Relaxed structures: R-3 MgPdF6(01-12) on R-3c LaAlO3(10-11)

2 cells of MgPdF6(01-12) on 2 of LaAlO3(10-11), with [01-1-1] along [1-210]; the film is strained by +0.8% and −4.9% in the plane and +0.2% along its normal. The learned potential PET-MAD placed the film on the substrate, for up to three pairs of terminations. DFT then relaxed up to 6 Å on each side of the interface, with the rest of the substrate held and the rest of the film rigid, and the same atoms of each slab alone.

The interface (18 Al, 72 F, 18 La, 12 Mg, 54 O and 12 Pd atoms), relaxed in r2SCAN+rVV10:
186
Lattice="-2.6799 4.6299 0 -7.9989 -4.6299 0 0 0 56" pbc="T T F"
O -4.753 -2.666 7.11
La -2.863 -1.477 7.374
O -4.018 0.647 7.574
O -3.156 3.271 7.709
Al -2.894 1.679 8.58
Al -7.982 1.533 8.658
O -2.518 -0.115 9.448
O -7.948 -0.041 9.418
O -1.377 2.182 9.518
La -2.737 4.594 9.536
O -6.639 -2.395 9.57
La -5.338 0.006 9.613
O -6.629 2.299 9.574
O -4.038 2.103 9.898
Al -8.045 -1.563 10.513
Al -2.682 -1.536 10.711
O -9.414 -0.734 11.605
O -4.087 -0.658 11.615
O -6.748 -0.712 11.716
O -8.031 -3.025 11.827
O -1.42 -0.69 11.799
La -8.067 1.508 11.793
La -2.639 1.53 11.781
O -5.5 1.631 11.915
Al -5.37 -0.004 12.837
Al -2.696 4.61 12.826
O -5.355 -1.641 13.806
O -2.695 2.989 13.806
La -8.024 -1.554 13.929
La -2.685 -1.554 13.929
O -9.289 0.631 13.929
O -3.95 0.631 13.929
O -6.619 0.718 14.052
O -1.28 0.718 14.052
Al -5.35 -3.096 15.021
Al -2.69 1.534 15.021
O -6.76 -2.28 15.99
O -4.1 2.349 15.99
O -4.09 -2.194 16.113
La -5.355 -0.009 16.113
La -0.015 -0.009 16.113
O -1.431 2.436 16.113
O -8.024 0.078 16.235
O -2.685 0.078 16.235
Al -8.019 -1.551 17.204
Al -2.68 -1.551 17.204
O -8.014 -3.18 18.173
O -5.355 1.449 18.173
La -5.345 -3.094 18.296
O -6.609 -0.909 18.296
La -2.685 1.536 18.296
O -3.95 3.721 18.296
O -9.279 -0.822 18.419
O -3.939 -0.822 18.419
Al -5.35 -0.006 19.387
Al -0.01 -0.006 19.387
O -6.76 0.81 20.356
O -1.42 0.81 20.356
O -6.75 -3.733 20.479
La -8.014 -1.548 20.479
La -2.675 -1.548 20.479
O -4.09 0.897 20.479
O -5.345 -1.461 20.602
O -2.685 3.169 20.602
Al -8.022 1.521 21.578
Al -2.689 1.524 21.572
O -7.981 -0.128 22.503
O -2.716 -0.133 22.526
La -5.321 0 22.626
O -6.644 2.152 22.727
O -1.292 2.165 22.683
La -2.704 4.596 22.678
O -6.591 -2.401 22.827
O -3.978 2.221 22.76
Al -8.022 -1.562 23.728
Al -5.333 3.025 23.837
O -1.345 -0.666 24.719
O -9.336 -0.629 24.676
O -4.076 -0.809 24.792
La -2.682 1.453 24.839
O -6.792 -0.659 24.857
La -8.009 1.542 24.851
O -7.999 -3.052 24.986
O -5.321 1.487 24.964
Al -5.36 -0.081 25.789
Al -2.738 4.399 25.935
O -2.427 2.762 26.604
La -8.063 -1.711 26.905
O -9.397 0.479 27.09
F -1.272 0.568 27.09
O -5.667 -1.058 27.17
F -5.926 1.714 27.5
F -3.153 -0.479 28.581
F -3.675 2.335 28.577
F -7.486 0.086 28.701
F -6.928 -2.5 29.001
Pd -9.371 0.253 29.073
Mg -2.208 1.154 29.064
F -9.264 -1.692 29.182
Mg -5.752 -0.941 29.157
Pd -5.449 2.376 29.234
F -0.549 0.252 29.544
F -4.558 -2.246 29.902
F -5.085 0.653 29.93
F -4.883 3.06 30.944
F -6.715 -1.219 31.025
F -8.952 0.388 30.976
F -2.729 1.118 30.987
F -8.437 -3.076 32.18
F -4.427 -0.75 32.215
F -6.447 1.118 32.23
F -2.473 3.414 32.228
Pd -6.243 -0.695 32.787
Mg -9.596 0.454 32.794
Pd -2.245 1.616 32.782
Mg -5.586 2.777 32.786
F -6.04 -2.515 33.348
F -2.041 -0.2 33.348
F -8.057 -0.619 33.373
F -4.058 1.696 33.373
F -5.718 -0.14 34.54
F -1.719 2.175 34.54
F -7.656 -4.356 34.614
F -3.656 -2.041 34.614
F -7.341 -1.982 35.81
F -3.342 0.333 35.81
F -8.001 0.743 35.778
F -4.001 3.058 35.778
Pd -7.126 -3.797 36.368
Pd -3.127 -1.482 36.368
Mg -6.464 -0.324 36.367
Mg -2.465 1.991 36.367
F -9.598 -0.982 36.928
F -5.598 1.333 36.928
F -4.935 -1.401 36.953
F -0.935 0.914 36.953
F -6.596 -3.237 38.121
F -2.596 -0.922 38.121
F -7.213 -0.508 38.194
F -3.214 1.807 38.194
F -8.878 -2.353 39.359
F -4.878 -0.039 39.359
F -6.899 1.866 39.391
F -2.899 4.181 39.391
Mg -7.341 -3.421 39.947
Mg -3.342 -1.106 39.947
Pd -6.684 0.051 39.949
Pd -2.684 2.366 39.949
F -6.475 -1.764 40.509
F -8.492 0.132 40.534
F -2.476 0.552 40.509
F -4.492 2.447 40.534
F -6.153 0.611 41.702
F -2.154 2.926 41.702
F -8.091 -3.605 41.775
F -4.091 -1.29 41.775
F -5.756 -3.135 42.94
F -1.756 -0.82 42.94
F -7.776 -1.231 42.971
F -3.776 1.084 42.971
Pd -7.563 -3.043 43.519
Pd -3.564 -0.728 43.519
Mg -6.916 0.424 43.579
Mg -2.917 2.739 43.579
F -5.366 -0.645 44.146
F -10.053 -0.218 44.12
F -1.367 1.67 44.146
F -6.053 2.097 44.12
F -6.989 -2.452 45.246
F -2.989 -0.137 45.246
F -7.639 0.251 45.437
F -3.639 2.566 45.437
F -4.641 -1.979 46.683
F -9.315 -1.611 46.691
F -0.641 0.336 46.683
F -5.316 0.704 46.691
Mg -7.692 -2.625 47.019
Mg -3.693 -0.31 47.019
Pd -7.14 0.823 47.249
Pd -3.14 3.138 47.249
F -6.985 -1.003 47.836
F -8.966 0.944 47.817
F -2.986 1.312 47.836
F -4.966 3.259 47.817
F -6.645 1.367 48.957
F -2.646 3.682 48.957

The strained slab of R-3 MgPdF6(01-12) alone (72 F, 12 Mg and 12 Pd atoms), relaxed in r2SCAN+rVV10:
96
Lattice="-2.6799 4.6299 0 -7.9989 -4.6299 0 0 0 35.84" pbc="T T F"
F -9.878 -0.602 7.141
F -5.878 1.713 7.141
F -6.848 -2.853 8.252
F -2.849 -0.538 8.252
F -7.554 -0.167 8.281
F -3.555 2.147 8.281
Pd -9.378 -0.045 8.844
Pd -5.378 2.269 8.844
Mg -6.133 -1.228 9.053
Mg -2.133 1.087 9.053
F -4.524 -2.247 9.396
F -9.202 -1.873 9.403
F -0.525 0.067 9.396
F -5.203 0.442 9.403
F -8.882 0.531 10.655
F -4.882 2.846 10.655
F -6.84 -1.398 10.831
F -2.841 0.917 10.831
F -8.468 -3.212 11.943
F -4.469 -0.897 11.943
F -6.461 0.988 11.971
F -2.461 3.303 11.971
Mg -9.592 0.349 12.495
Mg -5.593 2.663 12.495
Pd -6.27 -0.816 12.559
Pd -2.27 1.499 12.559
F -6.061 -2.627 13.109
F -8.078 -0.731 13.134
F -2.062 -0.312 13.109
F -4.078 1.584 13.134
F -5.739 -0.253 14.302
F -1.74 2.062 14.302
F -10.356 0.161 14.375
F -6.357 2.476 14.375
F -8.021 0.631 15.54
F -4.022 2.946 15.54
F -7.362 -2.095 15.571
F -3.362 0.22 15.571
Pd -7.147 -3.91 16.129
Pd -3.147 -1.595 16.129
Mg -6.485 -0.437 16.128
Mg -2.485 1.878 16.128
F -4.955 -1.513 16.715
F -9.618 -1.094 16.69
F -0.956 0.802 16.715
F -5.619 1.221 16.69
F -6.616 -3.349 17.882
F -2.617 -1.034 17.882
F -7.234 -0.621 17.956
F -3.235 1.694 17.956
F -8.899 -2.466 19.121
F -4.899 -0.151 19.121
F -6.919 1.753 19.152
F -2.92 4.068 19.152
Mg -7.362 -3.534 19.709
Mg -3.363 -1.219 19.709
Pd -6.705 -0.062 19.71
Pd -2.705 2.253 19.71
F -6.496 -1.876 20.271
F -8.512 0.02 20.296
F -2.496 0.439 20.271
F -4.513 2.335 20.296
F -8.111 -3.718 21.537
F -4.112 -1.403 21.537
F -6.174 0.498 21.463
F -2.174 2.813 21.463
F -5.776 -3.248 22.701
F -7.796 -1.344 22.733
F -1.777 -0.933 22.701
F -3.797 0.971 22.733
Pd -7.584 -3.156 23.281
Pd -3.585 -0.841 23.281
Mg -6.937 0.311 23.34
Mg -2.937 2.626 23.34
F -5.387 -0.758 23.908
F -10.073 -0.33 23.881
F -1.387 1.557 23.908
F -6.074 1.985 23.881
F -7.009 -2.564 25.008
F -3.01 -0.249 25.008
F -7.66 0.138 25.199
F -3.66 2.453 25.199
F -4.661 -2.092 26.445
F -0.662 0.223 26.445
F -9.336 -1.724 26.453
F -5.337 0.591 26.453
Mg -7.713 -2.738 26.781
Mg -3.713 -0.423 26.781
Pd -7.16 0.711 27.011
Pd -3.161 3.026 27.011
F -7.006 -1.116 27.598
F -8.986 0.832 27.579
F -3.006 1.199 27.598
F -4.987 3.147 27.579
F -6.666 1.255 28.719
F -2.666 3.57 28.719

The interface (18 Al, 72 F, 18 La, 12 Mg, 54 O and 12 Pd atoms), relaxed in r2SCAN+rVV10:
186
Lattice="-2.6799 4.6299 0 -7.9989 -4.6299 0 0 0 56" pbc="T T F"
O -4.789 -2.456 7.203
La -5.359 2.953 7.437
O -4.066 1.019 7.545
O -1.353 0.257 7.697
Al -2.611 1.28 8.576
Al -5.303 -3.054 8.707
O -8.142 -0.026 9.409
O -6.57 -2.244 9.634
La -0.034 -0.005 9.585
O -1.362 2.174 9.59
O -3.908 2.468 9.646
O -2.909 -0.06 9.733
La -5.304 -0.007 9.675
O -6.543 2.113 9.652
Al -8.044 -1.533 10.559
Al -5.334 3.061 10.752
O -9.399 -0.793 11.699
O -6.765 -0.633 11.738
O -7.96 -3.048 11.826
O -4.108 -0.907 11.766
O -1.423 -0.66 11.831
La -8.059 1.513 11.84
O -5.233 1.535 11.848
La -2.653 1.562 11.777
Al -5.338 -0.035 12.877
Al -2.69 4.606 12.866
O -5.355 -1.641 13.844
O -2.695 2.989 13.844
La -8.024 -1.554 13.967
La -2.685 -1.554 13.967
O -9.289 0.631 13.967
O -3.95 0.631 13.967
O -6.619 0.718 14.09
O -1.28 0.718 14.09
Al -5.35 -3.096 15.058
Al -2.69 1.534 15.058
O -6.76 -2.28 16.027
O -4.1 2.349 16.027
O -4.09 -2.194 16.15
La -5.355 -0.009 16.15
La -0.015 -0.009 16.15
O -1.431 2.436 16.15
O -8.024 0.078 16.273
O -2.685 0.078 16.273
Al -8.019 -1.551 17.242
Al -2.68 -1.551 17.242
O -8.014 -3.18 18.211
O -5.355 1.449 18.211
La -5.345 -3.094 18.333
O -6.609 -0.909 18.333
La -2.685 1.536 18.333
O -3.95 3.721 18.333
O -9.279 -0.822 18.456
O -3.939 -0.822 18.456
Al -5.35 -0.006 19.425
Al -0.01 -0.006 19.425
O -6.76 0.81 20.394
O -1.42 0.81 20.394
O -6.75 -3.733 20.517
La -8.014 -1.548 20.517
La -2.675 -1.548 20.517
O -4.09 0.897 20.517
O -5.345 -1.461 20.64
O -2.685 3.169 20.64
Al -5.347 -3.084 21.627
Al -2.669 1.534 21.622
O -9.234 -2.473 22.628
O -8.107 -0.055 22.622
O -2.691 -0.111 22.577
La -5.315 0.013 22.638
O -6.566 2.137 22.736
La -2.713 4.601 22.73
O -6.552 -2.244 22.793
O -3.907 2.265 22.887
Al -8.039 -1.57 23.717
Al -5.319 3.072 23.896
O -4.096 -0.763 24.738
O -7.884 -3.049 24.827
O -9.527 -1.009 24.781
La -5.354 -3.049 24.928
O -6.806 -0.562 24.859
O -1.408 -0.549 24.87
La -2.673 1.536 25.001
O -5.266 1.591 25.144
Al -5.324 -0.044 25.765
Al -0.118 0.102 26.008
O -9.197 0.486 26.684
La -7.874 -1.504 26.858
O -5.495 -1.118 27.107
O -1.14 1.157 27.128
F -3.136 3.101 27.175
F -7.114 0.915 27.755
F -4.692 1.13 28.149
F -2.902 -0.852 28.353
F -6.988 -2.907 28.926
F -9.005 -1.119 28.932
Mg -4.805 -0.694 28.951
Pd -4.086 2.751 28.985
Mg -0.946 1.409 29.171
Pd -8.136 0.609 29.359
F -2.733 1.625 29.718
F -6.624 -0.447 29.811
F -0.669 -0.337 29.827
F -4.636 -2.42 29.902
F -4.929 2.508 30.728
F -8.378 -2.528 31.003
F -4.344 -0.174 30.97
F -9.005 0.294 31.019
F -5.965 -1.96 32.172
F -1.96 0.343 32.157
F -6.576 0.736 32.194
F -2.587 3.014 32.171
Pd -9.113 -2.682 32.747
Pd -5.107 -0.358 32.731
Mg -4.464 3.092 32.675
Mg -8.443 0.813 32.802
F -7.64 -3.758 33.301
F -3.641 -1.443 33.301
F -8.28 -1.065 33.326
F -4.28 1.25 33.326
F -5.86 -0.539 34.493
F -1.861 1.776 34.493
F -7.919 1.355 34.567
F -3.919 3.67 34.567
F -9.489 -0.435 35.731
F -5.49 1.879 35.731
F -7.454 -2.365 35.763
F -3.455 -0.05 35.763
Pd -5.987 -3.455 36.321
Mg -9.329 -2.299 36.32
Pd -1.988 -1.14 36.321
Mg -5.329 0.016 36.32
F -5.158 -1.847 36.907
F -7.198 0.09 36.882
F -1.158 0.468 36.907
F -3.198 2.405 36.882
F -6.738 -3.636 38.074
F -8.796 -1.741 38.148
F -2.738 -1.321 38.074
F -4.796 0.574 38.148
F -6.367 -1.217 39.312
F -2.367 1.098 39.312
F -7.012 1.483 39.344
F -3.012 3.798 39.344
Mg -6.206 -3.081 39.901
Pd -9.544 -1.922 39.902
Mg -2.207 -0.766 39.901
Pd -5.545 0.393 39.902
F -8.075 -3.007 40.463
F -4.076 -0.692 40.463
F -8.715 -0.314 40.488
F -4.715 2.001 40.488
F -5.674 -2.523 41.729
F -1.674 -0.209 41.729
F -6.295 0.212 41.655
F -2.296 2.527 41.655
F -7.889 -1.614 42.925
F -9.924 0.316 42.893
F -3.889 0.701 42.925
F -5.924 2.631 42.893
Pd -6.423 -2.701 43.473
Mg -9.752 -1.535 43.532
Pd -2.424 -0.386 43.473
Mg -5.753 0.78 43.532
F -5.598 -1.097 44.1
F -7.634 0.865 44.073
F -1.598 1.218 44.1
F -3.634 3.18 44.073
F -7.223 -2.905 45.199
F -3.223 -0.59 45.199
F -9.242 -0.994 45.391
F -5.243 1.321 45.391
F -4.802 -2.39 46.636
F -6.792 -0.468 46.645
F -0.803 -0.076 46.636
F -2.793 1.847 46.645
Mg -6.722 -2.381 46.972
Mg -2.722 -0.066 46.972
Pd -9.987 -1.142 47.202
Pd -5.988 1.173 47.202
F -8.48 -2.186 47.79
F -4.481 0.129 47.79
F -9.183 0.501 47.771
F -5.183 2.816 47.771
F -6.706 1.015 48.911
F -2.706 3.33 48.911
